Relaxed structures from a DFT study of Ti on Si's site at the 90° Shockley partial in Si (Fd-3m)

They can include metastable forms and reference structures, such as a clean host or a free molecule. Learned potentials proposed many of the starting structures, and made any amorphous part.

The defect in the dipole's cell (Si575Ti, charge +2), relaxed in r2SCAN:
576
Lattice="18.8602 -18.9094 0.0129 21.0645 18.9094 -0.0214 0 0 15.3992" pbc="T T T"
Si 21.821 -15.346 0.014
Si 21.73 -12.986 0.011
Si 17.273 -12.209 0.008
Si 23.917 -12.158 0.012
Si 10.543 -9.875 0.007
Si 17.253 -9.842 0.009
Si 23.897 -9.814 0.012
Si 19.481 -9.055 0.011
Si 19.521 -6.692 0.016
Si 26.132 -6.694 0.012
Si 8.264 -5.883 0.005
Si 15.07 -5.902 0.007
Si 21.75 -5.9 0.015
Si 28.344 -5.94 0.034
Si 15.173 -3.535 0.009
Si 21.865 -3.541 0.021
Si 3.684 -2.755 0.012
Si 17.449 -2.762 0.013
Si 24.099 -2.743 0.02
Si 17.748 -0.411 0.022
Si 24.388 -0.394 0.009
Si 1.077 0.399 0.015
Si 19.987 0.394 0.011
Si 20.261 2.746 0.015
Si 26.97 2.722 0.014
Si 7.335 2.792 0.001
Si 13.744 2.889 0.021
Si 29.278 3.432 0.037
Si 22.506 3.545 0.018
Si 15.954 3.596 0.013
Si 29.34 5.829 0.018
Si 16.017 5.931 0.013
Si 22.617 5.905 0.01
Si 31.588 6.629 -0.012
Si 18.228 6.702 0.007
Si 24.858 6.685 0.014
Si 18.253 9.049 0.004
Si 11.641 9.063 -0.008
Si 24.894 9.052 0.003
Si 13.851 9.817 0.02
Si 20.46 9.844 -0.003
Si 27.129 9.832 0.009
Si 13.83 12.15 0.045
Si 20.428 12.202 -0.01
Si 27.107 12.209 -0.005
Si 16.029 12.922 -0.016
Si 22.637 12.995 -0.012
Si 22.539 15.356 -0.017
Si 28.407 -3.6 0.058
Si 30.614 -2.877 0.13
Si 3.342 -0.395 0.072
Si 7.627 0.428 0.07
Si 13.353 0.607 0.269
Si 31.016 -0.598 0.549
Si 11.136 0.613 1.258
Si 33.248 -0.596 1.596
Si 11.725 -3.428 1.807
Si 10.575 2.865 1.762
Si 16.296 -16.148 1.918
Si 18.504 -15.348 1.93
Si 18.407 -12.989 1.93
Si 25.017 -12.956 1.924
Si 13.881 -12.261 1.927
Si 20.618 -12.2 1.933
Si 13.886 -9.867 1.924
Si 20.591 -9.84 1.934
Si 27.185 -9.816 1.912
Si 16.127 -9.067 1.936
Si 29.406 -9.098 1.931
Si 9.43 -9.044 1.935
Si 22.801 -9.042 1.938
Si 29.405 -6.779 1.942
Si 16.167 -6.69 1.942
Si 22.835 -6.688 1.941
Si 9.438 -6.639 1.925
Si 18.415 -5.911 1.942
Si 25.05 -5.907 1.936
Si 11.69 -5.828 1.867
Si 25.147 -3.553 1.947
Si 4.837 -3.53 1.941
Si 18.526 -3.546 1.95
Si 33.735 -2.875 1.895
Si 20.777 -2.753 1.945
Si 14.063 -2.705 1.913
Si 21.03 -0.398 1.948
Si 23.282 0.402 1.927
Si 37.679 0.4 1.871
Si 16.969 2.746 1.942
Si 4.068 2.764 1.929
Si 23.602 2.751 1.944
Si 32.703 3.378 1.912
Si 19.193 3.539 1.943
Si 6.223 3.609 1.904
Si 12.711 3.725 1.925
Si 32.705 5.794 1.908
Si 19.3 5.896 1.934
Si 25.975 5.888 1.939
Si 12.732 6.033 1.934
Si 14.95 6.73 1.936
Si 21.521 6.694 1.934
Si 8.339 6.768 1.866
Si 28.264 9.035 1.933
Si 14.955 9.058 1.941
Si 21.559 9.057 1.926
Si 17.157 9.836 1.928
Si 23.782 9.848 1.925
Si 17.125 12.179 1.921
Si 23.76 12.215 1.917
Si 19.314 12.987 1.912
Si 25.984 13.012 1.92
Si 19.214 15.341 1.899
Si 21.4 16.146 1.902
Si 21.06 18.503 1.899
Si 31.6 -6.02 2.008
Si 27.361 -2.78 1.973
Si 7.063 -2.705 1.952
Si 14.535 -0.377 2.016
Si 27.568 -0.417 1.955
Si 4.472 0.416 1.993
Si 16.755 0.392 1.972
Si 30.355 2.631 2.006
Si 25.883 3.517 1.953
Si 28.239 6.636 1.957
Si 31.578 -3.697 2.068
Si 6.786 -0.339 2.104
Si 29.781 0.321 2.304
Si 11.238 -0.343 3.466
Si 34.233 0.337 3.614
Si 36.547 -0.417 3.746
Si 9.466 3.682 3.698
Si 15.052 -13.011 3.847
Si 26.087 -9.069 3.845
Si 12.774 -9.034 3.842
Si 12.795 -6.634 3.823
Si 34.811 -3.601 3.846
Si 10.666 -2.651 3.755
Si 1.081 0.405 3.827
Si 33.97 2.701 3.804
Si 13.684 2.779 3.833
Si 36.194 3.53 3.818
Si 9.445 6.008 3.769
Si 31.6 6.634 3.843
Si 18.243 9.03 3.848
Si 24.91 9.071 3.849
Si 20.449 9.835 3.848
Si 27.15 9.867 3.849
Si 20.42 12.195 3.837
Si 27.15 12.259 3.84
Si 16.021 12.96 3.844
Si 22.627 12.988 3.838
Si 22.522 15.348 3.827
Si 18.106 16.148 3.816
Si 19.629 -16.144 3.856
Si 21.822 -15.343 3.863
Si 21.723 -12.989 3.859
Si 17.277 -12.215 3.854
Si 23.919 -12.194 3.858
Si 10.545 -9.871 3.856
Si 17.257 -9.849 3.857
Si 23.885 -9.848 3.86
Si 19.482 -9.062 3.859
Si 19.522 -6.699 3.863
Si 26.094 -6.739 3.861
Si 28.309 -6.038 3.861
Si 15.057 -5.874 3.866
Si 21.746 -5.905 3.865
Si 8.328 -5.803 3.859
Si 28.331 -3.729 3.878
Si 15.134 -3.497 3.875
Si 21.856 -3.547 3.869
Si 8.316 -3.388 3.85
Si 3.66 -2.762 3.854
Si 24.082 -2.757 3.87
Si 17.428 -2.748 3.877
Si 3.32 -0.402 3.86
Si 17.723 -0.398 3.941
Si 24.291 -0.399 3.869
Si 13.436 0.421 3.91
Si 19.988 0.393 3.905
Si 26.506 0.375 3.854
Si 20.268 2.746 3.87
Si 26.975 2.706 3.895
Si 7.289 2.894 3.856
Si 15.903 3.541 3.861
Si 22.512 3.544 3.868
Si 29.349 5.823 3.905
Si 15.995 5.892 3.857
Si 22.626 5.909 3.858
Si 18.21 6.678 3.856
Si 24.868 6.696 3.858
Si 11.641 6.768 3.856
Si 11.638 9.088 3.862
Si 13.859 9.807 3.872
Si 13.846 12.13 3.895
Si 30.47 -2.875 4.004
Si 29.311 3.422 3.959
Si 7.699 0.604 4.119
Si 29.907 -0.627 4.514
Si 9.904 0.604 5.123
Si 27.714 -0.607 5.582
Si 10.442 2.849 5.63
Si 11.716 -3.436 5.741
Si 33.43 -0.43 5.661
Si 37.674 0.396 5.675
Si 8.352 6.749 5.719
Si 19.22 15.346 5.74
Si 21.084 18.511 5.727
Si 16.285 -16.153 5.769
Si 18.497 -15.357 5.782
Si 18.401 -12.996 5.784
Si 25.015 -12.942 5.798
Si 13.934 -12.207 5.774
Si 20.613 -12.208 5.787
Si 13.912 -9.83 5.766
Si 20.583 -9.849 5.788
Si 27.191 -9.826 5.766
Si 22.792 -9.058 5.785
Si 29.4 -9.066 5.797
Si 9.43 -9.045 5.783
Si 16.148 -9.049 5.78
Si 16.183 -6.681 5.782
Si 22.819 -6.709 5.792
Si 29.4 -6.742 5.807
Si 9.438 -6.644 5.781
Si 31.609 -6.009 5.826
Si 18.428 -5.907 5.788
Si 25.03 -5.939 5.787
Si 11.685 -5.833 5.762
Si 25.099 -3.602 5.799
Si 4.821 -3.544 5.771
Si 18.541 -3.547 5.792
Si 27.309 -2.892 5.788
Si 20.791 -2.751 5.798
Si 33.707 -2.795 5.756
Si 7.034 -2.706 5.766
Si 14.026 -2.699 5.824
Si 21.075 -0.4 5.82
Si 4.31 0.409 5.812
Si 23.312 0.405 5.819
Si 16.954 2.742 5.793
Si 4.067 2.775 5.777
Si 23.601 2.757 5.797
Si 19.186 3.53 5.79
Si 25.872 3.534 5.799
Si 32.848 3.51 5.764
Si 6.23 3.63 5.799
Si 12.656 3.58 5.759
Si 12.699 5.926 5.768
Si 19.297 5.89 5.782
Si 25.971 5.901 5.787
Si 32.778 5.884 5.763
Si 14.919 6.676 5.781
Si 21.521 6.687 5.781
Si 28.224 6.675 5.797
Si 14.945 9.012 5.784
Si 21.558 9.05 5.772
Si 28.258 9.059 5.778
Si 17.148 9.811 5.767
Si 23.781 9.84 5.772
Si 17.128 12.157 5.752
Si 23.755 12.207 5.761
Si 19.313 12.986 5.757
Si 25.977 13 5.762
Si 21.409 16.149 5.75
Si 31.584 -3.685 5.873
Si 6.521 -0.372 5.878
Si 16.598 0.399 5.867
Si 30.626 2.683 5.863
Si 14.273 -0.339 5.958
Si 31.262 0.378 6.112
Si 9.81 -0.374 7.31
Si 34.828 -3.641 7.645
Si 10.414 -2.681 7.597
Si 36.718 -0.416 7.643
Si 26.813 0.34 7.614
Si 34.512 0.386 7.561
Si 9.46 3.674 7.59
Si 9.435 5.999 7.646
Si 19.627 -16.146 7.71
Si 21.82 -15.347 7.715
Si 15.062 -12.993 7.706
Si 21.728 -12.987 7.713
Si 17.285 -12.202 7.712
Si 23.916 -12.159 7.714
Si 10.55 -9.86 7.71
Si 17.259 -9.834 7.712
Si 23.896 -9.814 7.714
Si 12.785 -9.051 7.694
Si 19.486 -9.051 7.714
Si 26.105 -9.034 7.693
Si 12.819 -6.666 7.674
Si 19.525 -6.687 7.719
Si 26.132 -6.692 7.712
Si 8.264 -5.882 7.705
Si 15.075 -5.897 7.709
Si 21.754 -5.897 7.72
Si 28.346 -5.93 7.731
Si 28.399 -3.586 7.743
Si 8.188 -3.508 7.695
Si 15.178 -3.531 7.713
Si 21.869 -3.535 7.727
Si 3.685 -2.754 7.711
Si 17.455 -2.758 7.719
Si 24.104 -2.743 7.723
Si 17.761 -0.409 7.736
Si 24.486 -0.401 7.683
Si 1.073 0.399 7.711
Si 20.007 0.391 7.734
Si 20.264 2.745 7.719
Si 27.029 2.706 7.684
Si 34.003 2.717 7.698
Si 7.332 2.792 7.701
Si 13.742 2.889 7.721
Si 22.509 3.541 7.721
Si 29.331 3.456 7.718
Si 36.218 3.549 7.69
Si 15.952 3.596 7.714
Si 29.358 5.848 7.704
Si 16.016 5.931 7.711
Si 22.619 5.903 7.711
Si 31.607 6.649 7.688
Si 11.641 6.741 7.688
Si 18.226 6.701 7.703
Si 24.859 6.684 7.711
Si 18.253 9.048 7.695
Si 11.639 9.066 7.697
Si 24.894 9.053 7.701
Si 13.86 9.791 7.706
Si 20.459 9.846 7.694
Si 27.127 9.839 7.703
Si 13.848 12.115 7.716
Si 20.428 12.203 7.683
Si 27.106 12.213 7.692
Si 16.033 12.929 7.67
Si 22.637 12.997 7.687
Si 22.539 15.358 7.678
Si 18.12 16.13 7.665
Si 30.618 -2.87 7.841
Si 3.34 -0.395 7.771
Si 7.624 0.428 7.769
Si 13.349 0.607 7.97
Si 31.117 -0.601 8.289
Si 11.133 0.613 8.958
Si 33.357 -0.646 9.321
Si 11.724 -3.426 9.507
Si 10.573 2.864 9.462
Si 16.306 -16.148 9.632
Si 18.512 -15.346 9.638
Si 18.411 -12.986 9.636
Si 25.018 -12.954 9.625
Si 13.891 -12.252 9.63
Si 20.622 -12.195 9.637
Si 13.892 -9.859 9.626
Si 20.596 -9.836 9.637
Si 27.184 -9.813 9.615
Si 16.132 -9.061 9.639
Si 29.401 -9.086 9.637
Si 9.431 -9.039 9.637
Si 22.807 -9.034 9.64
Si 29.401 -6.761 9.648
Si 16.173 -6.684 9.645
Si 22.846 -6.68 9.644
Si 9.439 -6.635 9.626
Si 18.422 -5.905 9.646
Si 25.063 -5.893 9.64
Si 11.69 -5.825 9.569
Si 4.835 -3.531 9.641
Si 33.773 -2.94 9.6
Si 14.062 -2.704 9.614
Si 23.396 0.389 9.634
Si 37.708 0.404 9.588
Si 16.968 2.75 9.643
Si 23.627 2.746 9.634
Si 4.068 2.765 9.63
Si 32.724 3.396 9.615
Si 19.193 3.541 9.642
Si 25.908 3.501 9.625
Si 6.223 3.61 9.605
Si 12.709 3.725 9.625
Si 32.717 5.81 9.612
Si 19.298 5.898 9.632
Si 25.985 5.878 9.625
Si 12.731 6.032 9.634
Si 14.95 6.727 9.636
Si 21.521 6.695 9.632
Si 28.24 6.651 9.638
Si 8.339 6.771 9.568
Si 28.263 9.045 9.625
Si 14.957 9.053 9.64
Si 21.558 9.058 9.624
Si 17.16 9.828 9.618
Si 23.782 9.848 9.623
Si 17.13 12.168 9.604
Si 23.759 12.215 9.616
Si 19.319 12.979 9.609
Si 25.983 13.011 9.619
Si 19.223 15.332 9.59
Si 21.407 16.143 9.602
Si 21.08 18.502 9.611
Si 31.623 -6.09 9.674
Si 31.62 -3.787 9.723
Si 18.538 -3.54 9.655
Si 25.163 -3.538 9.651
Si 27.381 -2.759 9.668
Si 7.061 -2.705 9.652
Si 20.794 -2.748 9.654
Si 14.532 -0.376 9.716
Si 21.102 -0.397 9.655
Si 27.678 -0.413 9.67
Si 4.471 0.416 9.693
Si 16.751 0.395 9.674
Si 30.384 2.675 9.69
Si 6.785 -0.339 9.803
Si 29.874 0.364 9.988
Si 11.235 -0.344 11.165
Si 34.296 0.322 11.359
Si 9.466 3.681 11.398
Si 12.772 -9.034 11.543
Si 26.103 -9.039 11.547
Si 12.795 -6.634 11.524
Si 34.849 -3.663 11.543
Si 10.663 -2.651 11.455
Si 36.591 -0.448 11.462
Si 1.094 0.408 11.537
Si 33.95 2.682 11.523
Si 13.683 2.779 11.531
Si 36.185 3.519 11.528
Si 9.445 6.007 11.469
Si 31.595 6.635 11.543
Si 24.872 6.69 11.547
Si 18.241 9.031 11.547
Si 24.911 9.066 11.544
Si 20.449 9.833 11.548
Si 27.15 9.864 11.548
Si 20.419 12.192 11.539
Si 27.149 12.256 11.54
Si 16.036 12.914 11.539
Si 22.627 12.985 11.539
Si 22.521 15.344 11.531
Si 18.128 16.119 11.517
Si 19.638 -16.141 11.562
Si 21.829 -15.337 11.566
Si 15.044 -13.021 11.552
Si 21.731 -12.981 11.561
Si 17.272 -12.219 11.559
Si 23.927 -12.18 11.56
Si 10.546 -9.87 11.558
Si 17.257 -9.851 11.559
Si 23.9 -9.829 11.561
Si 19.485 -9.059 11.561
Si 19.531 -6.695 11.565
Si 26.126 -6.699 11.564
Si 28.339 -5.958 11.573
Si 15.056 -5.874 11.566
Si 21.759 -5.894 11.568
Si 8.326 -5.803 11.559
Si 28.377 -3.622 11.59
Si 15.134 -3.496 11.575
Si 21.884 -3.536 11.575
Si 8.314 -3.388 11.551
Si 30.561 -2.884 11.612
Si 3.66 -2.764 11.557
Si 17.429 -2.746 11.576
Si 24.119 -2.736 11.582
Ti 31.622 -0.608 11.564
Si 3.327 -0.403 11.564
Si 17.732 -0.397 11.632
Si 24.428 -0.388 11.602
Si 13.432 0.421 11.608
Si 20.003 0.394 11.588
Si 26.703 0.38 11.638
Si 20.274 2.748 11.564
Si 26.987 2.732 11.584
Si 7.289 2.894 11.556
Si 15.901 3.545 11.562
Si 22.522 3.541 11.556
Si 29.288 3.472 11.627
Si 15.994 5.897 11.561
Si 22.629 5.907 11.552
Si 29.34 5.855 11.586
Si 18.209 6.68 11.555
Si 11.64 6.768 11.555
Si 11.637 9.088 11.561
Si 13.861 9.798 11.575
Si 13.848 12.118 11.598
Si 7.699 0.604 11.819
Si 9.904 0.604 12.823
Si 10.442 2.849 13.33
Si 11.714 -3.437 13.439
Si 33.768 -2.859 13.448
Si 33.375 -0.532 13.38
Si 37.682 0.393 13.39
Si 8.355 6.752 13.417
Si 21.091 18.509 13.433
Si 16.284 -16.157 13.473
Si 18.496 -15.355 13.483
Si 18.405 -12.993 13.484
Si 25.018 -12.939 13.497
Si 13.891 -12.251 13.474
Si 20.617 -12.199 13.486
Si 13.892 -9.861 13.465
Si 20.594 -9.837 13.487
Si 27.195 -9.821 13.465
Si 16.132 -9.067 13.48
Si 29.401 -9.059 13.493
Si 9.427 -9.047 13.483
Si 22.806 -9.036 13.484
Si 16.175 -6.694 13.48
Si 22.849 -6.679 13.492
Si 29.403 -6.733 13.506
Si 9.436 -6.646 13.481
Si 31.61 -6.004 13.528
Si 18.422 -5.914 13.486
Si 25.068 -5.885 13.49
Si 11.683 -5.834 13.462
Si 18.539 -3.552 13.488
Si 4.821 -3.547 13.474
Si 25.185 -3.53 13.505
Si 20.791 -2.752 13.492
Si 7.033 -2.707 13.467
Si 14.023 -2.699 13.522
Si 27.414 -2.748 13.526
Si 21.077 -0.4 13.501
Si 27.898 -0.426 13.537
Si 4.315 0.41 13.515
Si 23.316 0.407 13.496
Si 30.447 2.593 13.528
Si 16.955 2.744 13.49
Si 4.072 2.777 13.479
Si 23.599 2.76 13.492
Si 32.734 3.398 13.467
Si 19.189 3.533 13.484
Si 25.865 3.539 13.494
Si 6.233 3.633 13.499
Si 12.657 3.579 13.458
Si 32.724 5.808 13.461
Si 12.701 5.924 13.466
Si 19.297 5.894 13.48
Si 25.966 5.905 13.485
Si 14.916 6.683 13.486
Si 21.523 6.686 13.477
Si 28.221 6.671 13.501
Si 14.94 9.022 13.498
Si 21.559 9.049 13.472
Si 28.256 9.055 13.481
Si 17.149 9.804 13.474
Si 23.783 9.836 13.47
Si 17.128 12.145 13.465
Si 23.755 12.203 13.462
Si 19.313 12.978 13.463
Si 25.977 12.996 13.464
Si 19.221 15.336 13.455
Si 21.408 16.146 13.456
Si 31.606 -3.679 13.551
Si 6.524 -0.373 13.58
Si 16.594 0.401 13.555
Si 14.27 -0.338 13.652
Si 30.333 0.183 13.693
Si 9.812 -0.374 15.011
Si 34.436 0.365 15.248
Si 10.414 -2.682 15.296
Si 36.668 -0.42 15.323
Si 9.462 3.675 15.289
Si 9.437 5.999 15.344
Si 19.629 -16.146 15.408
Si 15.048 -13.007 15.401
Si 12.777 -9.062 15.391
Si 26.105 -9.035 15.39
Si 12.814 -6.674 15.372
Si 34.824 -3.656 15.383
Si 8.189 -3.508 15.395
Si 26.657 0.373 15.371
Si 33.965 2.695 15.381
Si 36.187 3.537 15.38
Si 11.644 6.739 15.385
Si 18.109 16.131 15.372
